Relaxed surfaces of SbAlSi2Hg8Te16 (P-4)

Miller indices refer to the conventional cell with roughly a = 8.7 Å, c = 12.1 Å. A slab's termination, or an adsorbate's site, needn't be the most stable one. Unless it was free, the lattice is the bulk crystal's, which may come from another functional.

A (001) slab (1 Al, 8 Hg, 1 Sb, 2 Si and 16 Te atoms), relaxed in r2SCAN+rVV10 with the first 14 atoms held:
28
Lattice="8.6752 0 0 0 8.6752 0 0 0 25.0473" pbc="T T F"
Te 2.375 0.277 10.298
Te 6.3 8.398 10.298
Te 1.963 4.067 10.354
Te 6.712 4.608 10.354
Hg 6.422 2.145 11.777
Hg 2.253 6.53 11.777
Te 0.313 2.103 13.054
Te 8.363 6.572 13.054
Te 4.05 2.305 13.225
Te 4.625 6.371 13.225
Sb 0 0 14.842
Hg 4.338 0 14.803
Al 4.338 4.338 14.842
Hg 0 4.338 14.881
Te 4.55 1.965 7.155
Te 8.478 2.397 7.168
Te 0.197 6.278 7.168
Te 4.125 6.71 7.155
Hg 0 0 8.664
Si 4.338 0 8.698
Si 0 4.338 8.739
Hg 4.338 4.338 8.68
Te 6.365 3.973 16.568
Te 2.31 4.702 16.568
Te 6.344 0.54 16.902
Hg 2.333 2.08 16.906
Hg 6.342 6.595 16.906
Te 2.331 8.135 16.902

A (100) slab (2 Al, 16 Hg, 2 Sb, 4 Si and 32 Te atoms), relaxed in r2SCAN+rVV10 with the first 29 atoms held:
56
Lattice="8.6752 0 0 0 12.1902 0 0 0 31.4902" pbc="T T F"
Te 4.625 1.617 11.408
Te 0.277 7.646 11.478
Te 6.712 4.488 13.17
Te 2.305 10.573 13.153
Al 4.338 0 13.441
Si 0 6.077 13.441
Hg 4.338 6.095 13.441
Hg 0 12.151 13.441
Te 1.963 4.488 13.711
Te 6.371 10.573 13.728
Te 8.398 7.646 15.403
Te 4.05 1.617 15.474
Hg 2.145 9.125 15.526
Hg 6.422 3.065 15.633
Te 0.313 1.789 15.675
Te 4.608 7.702 15.815
Te 2.375 4.544 17.501
Te 6.572 10.402 17.466
Sb 0 0 17.778
Hg 4.338 0.039 17.778
Hg 0 6.095 17.778
Si 4.338 6.113 17.778
Te 6.3 4.544 18.055
Te 2.103 10.402 18.091
Te 4.067 7.702 19.741
Te 8.363 1.789 19.881
Hg 2.253 3.065 19.924
Hg 6.53 9.125 20.031
Te 4.625 1.617 20.083
Te 3.153 8.445 7.529
Te 5.812 5.228 8.149
Te 6.847 10.259 8.606
Sb 0.364 12.094 8.667
Te 2.017 4.713 8.867
Si 3.838 6.493 9.061
Hg 8.068 5.919 9.486
Te 2.312 10.141 9.657
Hg 4.777 11.7 9.716
Te 8.487 1.443 10.914
Hg 2.162 3.077 11.226
Te 4.145 7.752 11.217
Hg 6.617 9.24 11.314
Te 0.256 7.614 20.155
Hg 4.555 5.526 21.531
Te 2.388 10.807 21.599
Te 6.91 4.225 22.119
Si 0.039 5.973 22.089
Al 4.446 0.112 22.255
Hg 0.051 0.183 22.346
Te 2.093 4.469 22.416
Te 6.45 10.609 22.411
Hg 1.317 9.118 23.338
Te 4.035 1.698 24.24
Te 8.412 7.204 24.254
Hg 6.645 1.683 24.627
Te 0.569 1.396 24.755

A (111) slab (2 Al, 16 Hg, 2 Sb, 4 Si and 32 Te atoms), relaxed in r2SCAN+rVV10 with the first 24 atoms held:
56
Lattice="12.2685 0 0 6.1343 13.6466 0 0 0 26.044" pbc="T T F"
Si 3.067 1.292 10.676
Si 9.201 1.325 10.693
Sb 6.134 8.132 10.685
Al 12.269 8.132 10.685
Te 7.4 5.766 11.407
Te 13.503 5.95 11.424
Te 10.398 12.81 11.373
Te 16.528 12.858 11.402
Te 1.484 2.158 12.446
Te 7.622 2.206 12.476
Te 10.628 9.021 12.514
Te 4.426 9.16 12.62
Hg 3.067 6.718 13.407
Hg 9.201 6.788 13.442
Hg 6.134 13.576 13.424
Hg 12.269 13.576 13.424
Te 11.002 4.545 13.834
Te 4.9 4.668 13.972
Te 14.139 11.472 14.031
Te 8.01 11.524 14.053
Hg 3.11 2.671 14.719
Hg 6.21 9.472 14.84
Hg 12.193 9.51 14.764
Hg 9.159 2.602 14.854
Te 3.96 6.777 7.296
Te 9.908 12.434 7.292
Te 1.864 0.457 8.429
Te 10.977 7.504 8.437
Te 8.165 0.863 8.467
Hg 14.987 8.723 8.518
Hg 9.716 9.959 8.551
Hg 12.181 13.103 9.283
Hg 3.145 5.355 9.48
Hg 9.616 5.439 9.789
Te 4.624 3.002 9.859
Hg 6.431 12.355 9.883
Te 10.941 3.034 10.055
Te 13.597 10.318 10.128
Te 7.967 10.23 10.781
Te 10.921 0.533 15.819
Te 4.822 0.553 15.838
Te 7.743 7.367 15.827
Te 14.182 7.108 16.024
Si 9.295 12.294 16.1
Si 15.379 12.295 16.107
Al 6.012 5.366 16.174
Sb 11.99 5.12 16.395
Te 13.496 2.887 16.821
Te 7.322 3.262 16.939
Te 10.379 10.03 16.918
Te 16.45 10.096 16.903
Te 3.94 6.218 17.698
Hg 6.175 11.61 17.791
Hg 12.329 11.599 17.829
Te 14.339 13.233 18.204
Te 8.297 13.082 18.281

A (101) slab (2 Al, 16 Hg, 2 Sb, 4 Si and 32 Te atoms), relaxed in r2SCAN+rVV10 with the first 20 atoms held:
56
Lattice="8.6752 0 0 0 14.962 0 0 0 28.5519" pbc="T T F"
Sb 0 4.902 11.846
Si 0 12.368 11.835
Hg 4.338 12.383 11.846
Hg 6.53 1.099 11.904
Hg 4.338 4.934 11.868
Hg 6.422 8.643 11.875
Te 2.305 1.236 14.208
Te 2.375 8.765 14.255
Te 8.398 12.509 14.344
Te 8.363 5.14 14.596
Te 6.371 0.903 14.677
Te 4.625 4.883 14.661
Te 6.3 8.444 14.706
Te 4.608 12.316 14.712
Hg 2.145 13.643 15.301
Hg 0 2.355 15.357
Al 4.338 2.387 15.38
Hg 2.253 6.155 15.371
Hg 0 9.868 15.38
Si 4.338 9.883 15.39
Te 2.304 6.581 7.181
Te 2.434 14.014 7.228
Te 6.216 13.758 7.324
Te 6.458 6.119 7.535
Te 4.749 10.069 7.538
Te 4.893 2.515 7.912
Te 8.309 10.396 7.966
Hg 2.319 11.101 8.211
Al 4.492 7.598 8.33
Hg 8.597 7.621 8.435
Si 4.403 0.07 8.475
Hg 8.618 14.357 8.456
Hg 2.768 4.306 8.56
Te 6.505 3.565 10.311
Te 6.697 11.243 10.608
Te 4.061 7.571 10.939
Te 4.056 0.08 10.976
Te 2.117 3.27 11.075
Te 1.978 10.946 11.176
Te 0.292 14.793 11.221
Te 0.379 7.602 11.345
Te 6.88 6.196 17.635
Te 6.816 13.575 17.605
Te 4.108 9.992 17.951
Te 4.128 2.549 18.054
Hg 4.353 7.161 18.229
Te 2.066 13.189 18.209
Hg 4.352 14.756 18.167
Te 0.496 2.304 18.297
Hg 6.701 3.448 18.255
Te 1.958 5.821 18.29
Te 0.472 9.64 18.252
Hg 6.713 10.789 18.26
Si 8.657 7.278 19.185
Sb 8.672 14.72 19.377
Te 8.264 7.289 21.496
